Relaxed surfaces of Ni5O8 (R-3m)

Miller indices refer to the conventional cell with roughly a = 5.7 Å, c = 14.5 Å. A slab's termination, or an adsorbate's site, needn't be the most stable one. Unless it was free, the lattice is the bulk crystal's, which may come from another functional.

A (01-12) slab (15 Ni and 24 O atoms, net moment 2 μB), relaxed in r2SCAN+U with the first 13 atoms held:
39
Lattice="5.6496 0 0 0 5.8201 0 0 0 24.4199" pbc="T T F"
O 1.303 4.57 11.042
O 4.347 4.57 11.042
Ni 0 0.336 11.207
Ni 0 3.246 11.207
Ni 2.825 3.246 11.207
O 1.303 1.922 11.373
O 4.347 1.922 11.373
O 0 3.117 13.089
O 0 0.658 13.241
Ni 1.412 1.875 13.233
Ni 4.237 1.875 13.233
O 2.825 3.092 13.226
O 2.825 0.633 13.378
O 1.587 1.571 6.937
O 4.063 1.571 6.937
Ni 2.825 0.254 7.208
Ni 2.825 3.084 7.214
Ni 0 0.596 7.309
O 1.518 4.717 7.317
O 4.131 4.717 7.317
O 0 0.045 9.183
O 2.825 0.024 9.179
O 2.825 3.415 9.187
Ni 1.414 4.634 9.18
Ni 4.236 4.634 9.18
O 0 3.377 9.318
O 1.495 1.8 15.093
O 4.154 1.8 15.093
Ni 0 0.439 15.179
Ni 2.825 0.487 15.219
O 1.525 5.004 15.245
O 4.124 5.004 15.245
Ni 2.825 3.408 15.269
O 0 0.36 17.015
O 2.825 0.355 17.073
Ni 1.408 4.947 17.211
Ni 4.242 4.947 17.211
O 2.825 3.761 17.286
O 0 3.823 17.569

A (0001) slab (30 Ni and 48 O atoms), relaxed in r2SCAN+U:
78
Lattice="5.6496 0 0 0 9.7853 0 0 0 28.4407" pbc="T T F"
Ni 0 0.005 7.205
O 1.325 0.762 8.345
O 4.325 0.762 8.345
O 0 3.255 8.444
O 2.825 3.344 8.438
O 2.825 8.154 8.434
O 0 8.262 8.361
O 1.487 5.661 8.454
O 4.162 5.661 8.454
Ni 0 1.65 9.395
Ni 2.825 1.656 9.421
Ni 1.424 4.081 9.383
Ni 4.226 4.081 9.383
Ni 2.825 6.498 9.381
Ni 1.425 8.959 9.393
Ni 4.225 8.959 9.393
Ni 0 6.49 9.455
O 2.825 4.892 10.333
O 0 9.779 10.327
O 1.287 2.483 10.404
O 4.362 2.483 10.404
O 0 4.745 10.426
O 1.516 7.429 10.405
O 4.133 7.429 10.405
O 2.825 9.659 10.379
Ni 0 3.264 11.807
Ni 2.825 8.146 11.813
O 0 1.758 13.22
O 1.304 4.013 13.219
O 4.346 4.013 13.219
O 2.825 6.649 13.215
O 1.523 8.907 13.215
O 4.127 8.907 13.215
O 2.825 1.631 13.273
O 0 6.523 13.271
Ni 0 0 14.22
Ni 2.825 0 14.22
Ni 1.412 2.447 14.222
Ni 4.238 2.447 14.222
Ni 0 4.893 14.22
Ni 2.825 4.893 14.22
Ni 1.412 7.339 14.219
Ni 4.238 7.339 14.219
O 1.523 0.878 15.226
O 4.127 0.878 15.226
O 2.825 3.136 15.226
O 0 3.262 15.169
O 1.304 5.773 15.222
O 4.346 5.773 15.222
O 0 8.027 15.221
O 2.825 8.154 15.167
Ni 2.825 1.639 16.627
Ni 0 6.521 16.634
O 1.516 2.357 18.036
O 4.133 2.357 18.036
O 0 5.04 18.015
O 1.287 7.303 18.036
O 4.362 7.303 18.036
O 0 0.007 18.114
O 2.825 0.126 18.062
O 2.825 4.893 18.108
Ni 1.425 0.826 19.048
Ni 4.225 0.826 19.048
Ni 0 3.296 18.986
Ni 0 8.135 19.046
Ni 2.825 8.13 19.02
Ni 2.825 3.288 19.059
Ni 1.424 5.704 19.057
Ni 4.226 5.704 19.057
O 2.825 1.631 20.007
O 1.487 4.125 19.987
O 4.162 4.125 19.987
O 2.825 6.442 20.003
O 0 6.531 19.997
O 0 1.523 20.08
O 1.325 9.023 20.095
O 4.325 9.023 20.095
Ni 0 9.781 21.236

A (01-15) slab (25 Ni and 40 O atoms, net moment 2 μB), relaxed in r2SCAN+U with the first 24 atoms held:
65
Lattice="5.6496 0 0 2.8248 9.4726 0 0 0 26.1141" pbc="T T F"
O 4.347 6.624 10.821
O 6.952 6.624 10.821
Ni 2.825 7.891 11.238
Ni 5.65 7.891 11.238
O 4.347 9.158 11.655
O 6.952 9.158 11.655
O 5.65 4.682 11.969
O 2.825 4.601 12.082
Ni 2.825 1.049 12.483
Ni 4.237 5.785 12.483
Ni 7.062 5.785 12.483
O 5.65 6.969 12.884
O 2.825 6.889 12.997
O 1.522 2.412 13.311
O 4.127 2.412 13.311
Ni 2.825 3.679 13.728
Ni 5.65 3.679 13.728
O 1.522 4.947 14.145
O 4.127 4.947 14.145
O 2.825 0.47 14.459
O 5.65 0.389 14.572
Ni 1.412 1.573 14.973
Ni 4.237 1.573 14.973
Ni 2.825 6.31 14.973
O 2.825 3.662 7.006
O 5.65 3.551 7.138
Ni 4.228 4.771 7.514
Ni 7.071 4.771 7.514
O 2.825 5.968 7.596
Ni 5.65 0.082 7.685
O 5.65 5.875 7.997
O 1.324 1.336 8.299
O 4.326 1.336 8.299
Ni 2.825 2.693 8.727
Ni 5.65 2.655 8.763
O 1.281 3.848 9.265
O 4.369 3.848 9.265
O 2.825 8.865 9.472
O 5.65 8.805 9.585
Ni 1.422 0.518 9.995
Ni 4.227 0.518 9.995
Ni 5.65 5.265 9.954
O 5.65 1.677 10.403
O 2.825 1.618 10.487
O 2.825 2.758 15.374
O 5.65 2.684 15.476
O 4.127 7.681 15.799
O 7.172 7.681 15.799
Ni 2.825 8.939 16.229
Ni 5.65 8.929 16.25
O 1.295 0.75 16.651
O 4.355 0.75 16.651
O 2.825 5.685 16.862
O 5.65 5.636 16.997
Ni 5.65 2.18 17.415
Ni 4.229 6.791 17.442
Ni 7.07 6.791 17.442
O 5.65 7.871 17.938
O 2.825 7.971 17.857
O 1.291 3.438 18.317
O 4.359 3.438 18.317
Ni 2.825 4.545 18.51
Ni 5.65 4.677 18.552
O 4.2 5.769 18.999
O 7.099 5.769 18.999

A (11-23) slab (25 Ni and 40 O atoms), relaxed in r2SCAN+U with the first 24 atoms held:
65
Lattice="5.8201 0 0 2.742 9.3933 0 0 0 26.194" pbc="T T F"
O 4.664 1.904 10.878
O 6.117 6.709 10.906
Ni 5.988 3.349 11.385
Ni 7.359 8.045 11.385
O 1.492 4.793 11.893
O 2.781 9.382 11.864
O 6.142 9.316 12.002
O 4.664 4.651 12.191
Ni 4.617 1.201 12.604
Ni 3.078 5.897 12.604
Ni 5.988 5.897 12.604
O 7.312 7.144 13.017
O 5.834 2.478 13.206
O 3.375 2.413 13.343
O 4.664 7.001 13.315
Ni 4.617 3.749 13.822
Ni 5.988 8.446 13.822
O 4.57 0.497 14.33
O 5.859 5.086 14.301
O 3.4 5.02 14.439
O 1.922 0.354 14.628
Ni 3.246 1.601 15.041
Ni 6.156 1.601 15.041
Ni 4.617 6.297 15.041
O 4.816 8.711 6.436
O 3.53 8.653 6.596
O 1.348 3.963 7.357
Ni 1.491 0.631 7.683
Ni 2.751 5.04 7.769
Ni 5.734 5.23 7.947
O 4.123 6.173 7.911
O 2.715 1.785 8.329
O 6.033 1.686 8.503
O 7.337 6.319 8.485
Ni 1.472 2.986 8.96
Ni 3.057 7.564 8.952
O 4.22 9.072 9.428
O 2.729 4.254 9.476
O 6.086 4.269 9.63
O 7.436 8.92 9.725
Ni 3.067 0.808 10.121
Ni 5.986 0.792 10.157
Ni 7.351 5.518 10.185
O 1.482 2.045 10.576
O 2.773 6.773 10.767
O 4.561 2.859 15.467
O 5.839 7.582 15.643
O 3.4 7.551 15.668
O 1.903 2.686 15.761
Ni 4.603 8.827 16.237
Ni 3.224 4.169 16.304
O 3.129 0.772 16.739
O 0.595 0.657 16.801
O 4.581 5.625 16.809
O 1.86 5.525 17.194
Ni 1.828 1.889 17.441
Ni 3.208 6.744 17.516
Ni 6.205 6.871 17.461
O 4.529 8.026 17.933
O 2.883 3.246 18.064
Ni 1.365 4.191 18.297
O 7.727 7.716 18.369
Ni 2.949 9.247 18.531
O 6.304 2.559 18.656
O 1.235 1.467 19.184
